Relaxed structures: Cmc21 BaMgF4(010) on Cmcm Al2TiO5(010)

3 cells of BaMgF4(010) on 2 of Al2TiO5(010), with [10-1] along [100]; the film is strained by +1.5% and −4.0% in the plane and +1.1% along its normal. The learned potential PET-MAD placed the film on the substrate, for up to three pairs of terminations. DFT then relaxed up to 6 Å on each side of the interface, with the rest of the substrate held and the rest of the film rigid, and the same atoms of each slab alone.

The interface (32 Al, 18 Ba, 72 F, 18 Mg, 80 O and 16 Ti atoms), relaxed in r2SCAN+rVV10:
236
Lattice="7.1802 0 0 0 9.6411 0 0 0 53.76" pbc="T T F"
O 3.589 0.972 7.091
O 7.179 0.972 7.091
O 3.586 3.851 7.088
O 7.177 3.851 7.088
Ti 3.589 2.413 8.113
Ti 7.179 2.413 8.113
Al 3.589 5.256 8.165
Al 7.179 5.256 8.165
Al 0 9.207 8.169
Al 3.59 9.207 8.169
O 1.794 5.519 8.359
O 5.384 5.519 8.359
O 1.795 8.951 8.363
O 5.385 8.951 8.363
O 3.589 7.234 8.814
O 7.179 7.234 8.814
O 1.794 2.412 9.05
O 5.384 2.412 9.05
Ti 1.795 7.231 9.633
Ti 5.385 7.231 9.633
O 3.589 0.617 9.675
O 7.179 0.617 9.675
O 3.589 4.205 9.672
O 7.179 4.205 9.672
Al 1.793 0.648 10.045
Al 5.384 0.648 10.045
Al 1.793 4.171 10.044
Al 5.383 4.171 10.044
O 1.794 5.931 10.905
O 5.384 5.931 10.905
O 1.793 8.529 10.907
O 5.383 8.529 10.907
O 1.794 1.138 11.78
O 5.384 1.138 11.78
O 1.794 3.681 11.779
O 5.384 3.681 11.779
Al 1.795 5.361 12.654
Al 5.385 5.361 12.654
Al 1.795 9.101 12.654
Al 5.385 9.101 12.654
Ti 1.795 2.41 13.069
Ti 5.385 2.41 13.069
O 0 5.46 13.091
O 3.59 5.46 13.091
O 0 9.002 13.091
O 3.59 9.002 13.091
O 1.795 7.231 13.532
O 5.385 7.231 13.532
O 0 2.41 13.819
O 3.59 2.41 13.819
O 1.795 0.639 14.261
O 5.385 0.639 14.261
O 1.795 4.182 14.261
O 5.385 4.182 14.261
Ti 0 7.231 14.282
Ti 3.59 7.231 14.282
Al 0 0.54 14.698
Al 3.59 0.54 14.698
Al 0 4.28 14.698
Al 3.59 4.28 14.698
O 0 5.948 15.592
O 3.59 5.948 15.592
O 0 8.514 15.592
O 3.59 8.514 15.592
O 0 1.127 16.423
O 3.59 1.127 16.423
O 0 3.693 16.423
O 3.59 3.693 16.423
Al 0 5.361 17.317
Al 3.59 5.361 17.317
Al 0 9.101 17.317
Al 3.59 9.101 17.317
Ti 0 2.41 17.733
Ti 3.59 2.41 17.733
O 1.795 5.46 17.754
O 5.385 5.46 17.754
O 1.795 9.002 17.754
O 5.385 9.002 17.754
O 0 7.231 18.196
O 3.59 7.231 18.196
O 1.795 2.41 18.483
O 5.385 2.41 18.483
O 0 0.639 18.925
O 3.59 0.639 18.925
O 0 4.182 18.925
O 3.59 4.182 18.925
Ti 1.795 7.231 18.946
Ti 5.385 7.231 18.946
Al 1.795 0.54 19.362
Al 5.385 0.54 19.362
Al 1.795 4.28 19.362
Al 5.385 4.28 19.362
O 1.764 5.957 20.244
O 1.831 8.506 20.244
O 5.357 8.505 20.248
O 5.402 5.957 20.251
O 1.801 1.111 21.118
O 5.374 1.118 21.087
O 1.741 3.714 21.119
O 5.432 3.708 21.093
Al 1.744 5.437 21.974
Al 5.414 5.416 21.983
Al 1.839 9.025 21.968
Al 5.347 9.043 21.976
O 3.569 5.416 22.311
O 0.018 9.008 22.313
Ti 1.771 2.414 22.395
Ti 5.397 2.413 22.367
O 7.177 5.481 22.447
O 3.581 9.037 22.435
O 1.813 7.221 22.942
O 5.363 7.242 22.936
O 3.588 2.503 23.073
O 7.168 2.306 23.168
O 5.389 0.638 23.592
O 5.393 4.133 23.62
O 1.818 0.696 23.71
O 1.74 4.109 23.722
Ti 0.001 7.265 23.732
Al 0.002 0.474 23.776
Al 3.567 4.319 23.753
Ti 3.59 7.171 23.861
Al 3.634 0.471 24.038
Al 7.133 4.339 24.205
O 3.634 5.704 24.877
O 7.08 5.979 24.945
O 0.06 8.69 24.869
O 3.589 8.552 24.983
F 3.734 1.445 25.565
F 6.849 3.632 25.875
F 1.826 7.063 26.683
Ba 1.829 9.53 26.832
F 1.635 2.396 27.142
Ba 3.937 3.392 27.351
Ba 6.573 6.629 27.356
F 6.52 9.131 27.377
F 4.241 5.775 27.478
F 6.039 1.97 28.15
Mg 0.329 3.323 28.13
F 1.559 4.918 28.271
Mg 2.758 6.633 28.265
F 3.905 8.351 28.274
Mg 5.143 0.229 28.374
F 3.566 1.221 28.957
F 6.089 4.426 28.995
F 1.278 7.61 29.159
F 1.145 2.767 29.831
F 3.567 6.081 29.94
F 5.982 9.34 29.972
F 3.889 3.436 30.5
F 6.28 6.667 30.574
F 1.527 0.214 30.7
Mg 2.698 1.793 30.68
Mg 5.122 5.034 30.677
Mg 0.34 8.261 30.726
Ba 1.682 4.939 31.582
Ba 4.074 8.146 31.64
Ba 6.507 1.72 31.679
F 3.981 1.012 31.95
F 6.375 4.226 31.95
F 1.588 7.439 31.95
F 1.754 2.456 32.317
F 4.147 5.67 32.317
F 6.541 8.883 32.317
F 5.343 2.455 33.868
F 0.556 5.669 33.868
F 2.95 8.883 33.868
F 0.391 1.011 34.235
F 2.785 4.224 34.235
F 5.178 7.438 34.235
Ba 2.878 1.727 34.592
Ba 5.272 4.94 34.592
Ba 0.485 8.154 34.592
Mg 6.311 1.817 35.439
Mg 1.524 5.031 35.439
Mg 3.917 8.245 35.439
F 5.091 0.232 35.557
F 0.304 3.445 35.557
F 2.697 6.659 35.557
F 4.856 2.798 36.37
F 0.069 6.012 36.37
F 2.463 9.226 36.37
F 0.07 1.192 37.013
F 2.463 4.406 37.013
F 4.856 7.619 37.013
F 2.699 1.839 37.826
F 5.092 5.053 37.826
F 0.305 8.267 37.826
Mg 1.524 0.212 37.944
Mg 3.918 3.426 37.944
Mg 6.311 6.64 37.944
Ba 5.272 0.121 38.789
Ba 0.485 3.335 38.789
Ba 2.878 6.548 38.789
F 5.178 2.619 39.148
F 0.391 5.833 39.148
F 2.785 9.046 39.148
F 0.557 0.849 39.515
F 2.951 4.063 39.515
F 5.344 7.277 39.515
F 4.147 0.848 41.066
F 6.54 4.062 41.066
F 1.753 7.276 41.066
F 1.588 2.618 41.433
F 3.981 5.831 41.433
F 6.375 9.045 41.433
Ba 1.681 0.12 41.79
Ba 4.075 3.333 41.79
Ba 6.468 6.547 41.79
Mg 5.115 0.203 42.633
Mg 0.328 3.417 42.633
Mg 2.722 6.63 42.633
F 6.287 1.83 42.77
F 1.5 5.044 42.77
F 3.893 8.258 42.77
F 3.691 1.163 43.626
F 6.085 4.376 43.626
F 1.298 7.59 43.626
F 1.327 2.743 44.151
F 3.72 5.957 44.151
F 6.114 9.171 44.151
F 1.526 0.209 45.076
F 3.92 3.423 45.076
F 6.313 6.637 45.076
Mg 2.742 1.799 45.254
Mg 5.136 5.013 45.254
Mg 0.349 8.227 45.254
Ba 6.47 1.731 45.821
Ba 1.684 4.945 45.821
Ba 4.077 8.159 45.821
F 4.061 0.972 46.365
F 6.455 4.185 46.365
F 1.668 7.399 46.365
F 1.656 2.518 46.691
F 4.049 5.732 46.691
F 6.442 8.946 46.691

The strained slab of Cmc21 BaMgF4(010) alone (18 Ba, 72 F and 18 Mg atoms), relaxed in r2SCAN+rVV10:
108
Lattice="7.1802 0 0 0 9.6411 0 0 0 33.6" pbc="T T F"
F 4.02 0.919 6.802
F 6.418 4.138 6.806
F 1.624 7.345 6.807
F 1.647 2.581 7.124
F 4.037 5.793 7.123
F 6.431 9.006 7.121
Ba 1.657 0.126 7.673
Ba 4.055 3.339 7.671
Ba 6.442 6.555 7.685
Mg 5.112 0.196 8.228
Mg 0.327 3.41 8.23
Mg 2.718 6.623 8.23
F 6.296 1.815 8.415
F 1.509 5.03 8.429
F 3.901 8.244 8.418
F 3.708 1.131 9.348
F 6.1 4.34 9.351
F 1.317 7.559 9.351
F 1.279 2.766 9.861
F 3.679 5.985 9.859
F 6.069 9.194 9.858
F 1.484 0.226 10.715
F 3.874 3.441 10.713
F 6.273 6.651 10.713
Mg 2.703 1.812 10.862
Mg 5.096 5.025 10.863
Mg 0.31 8.24 10.863
Ba 6.442 1.732 11.668
Ba 1.653 4.947 11.662
Ba 4.048 8.159 11.669
F 3.964 1.014 12.059
F 6.357 4.227 12.059
F 1.57 7.441 12.059
F 1.736 2.458 12.426
F 4.13 5.671 12.426
F 6.523 8.885 12.426
F 5.326 2.457 13.977
F 0.539 5.67 13.977
F 2.932 8.884 13.977
F 0.374 1.012 14.344
F 2.767 4.226 14.344
F 5.161 7.44 14.344
Ba 2.861 1.728 14.702
Ba 5.254 4.942 14.702
Ba 0.467 8.156 14.702
Mg 6.293 1.819 15.548
Mg 1.506 5.033 15.548
Mg 3.9 8.246 15.548
F 5.073 0.233 15.666
F 0.286 3.447 15.666
F 2.679 6.66 15.666
F 4.838 2.8 16.479
F 0.052 6.013 16.479
F 2.445 9.227 16.479
F 0.052 1.194 17.123
F 2.445 4.407 17.123
F 4.839 7.621 17.123
F 2.681 1.841 17.935
F 5.074 5.054 17.935
F 0.288 8.268 17.935
Mg 1.507 0.214 18.053
Mg 3.9 3.427 18.053
Mg 6.293 6.641 18.053
Ba 5.254 0.122 18.899
Ba 0.467 3.336 18.899
Ba 2.861 6.55 18.899
F 5.161 2.62 19.257
F 0.374 5.834 19.257
F 2.767 9.048 19.257
F 0.539 0.851 19.624
F 2.933 4.064 19.624
F 5.326 7.278 19.624
F 4.129 0.85 21.175
F 6.522 4.064 21.175
F 1.736 7.277 21.175
F 1.57 2.619 21.542
F 3.964 5.833 21.542
F 6.357 9.046 21.542
Ba 1.664 0.121 21.9
Ba 4.057 3.335 21.9
Ba 6.451 6.549 21.9
Mg 5.097 0.204 22.742
Mg 0.31 3.418 22.742
Mg 2.704 6.632 22.742
F 6.269 1.832 22.88
F 1.482 5.045 22.88
F 3.876 8.259 22.88
F 3.674 1.164 23.736
F 6.067 4.378 23.736
F 1.28 7.591 23.736
F 1.309 2.745 24.26
F 3.703 5.958 24.26
F 6.096 9.172 24.26
F 1.509 0.211 25.185
F 3.902 3.424 25.185
F 6.296 6.638 25.185
Mg 2.725 1.801 25.363
Mg 5.118 5.014 25.363
Mg 0.331 8.228 25.363
Ba 6.453 1.733 25.93
Ba 1.666 4.947 25.93
Ba 4.059 8.16 25.93
F 4.044 0.973 26.474
F 6.437 4.187 26.474
F 1.651 7.4 26.474
F 1.638 2.52 26.8
F 4.031 5.734 26.8
F 6.425 8.947 26.8
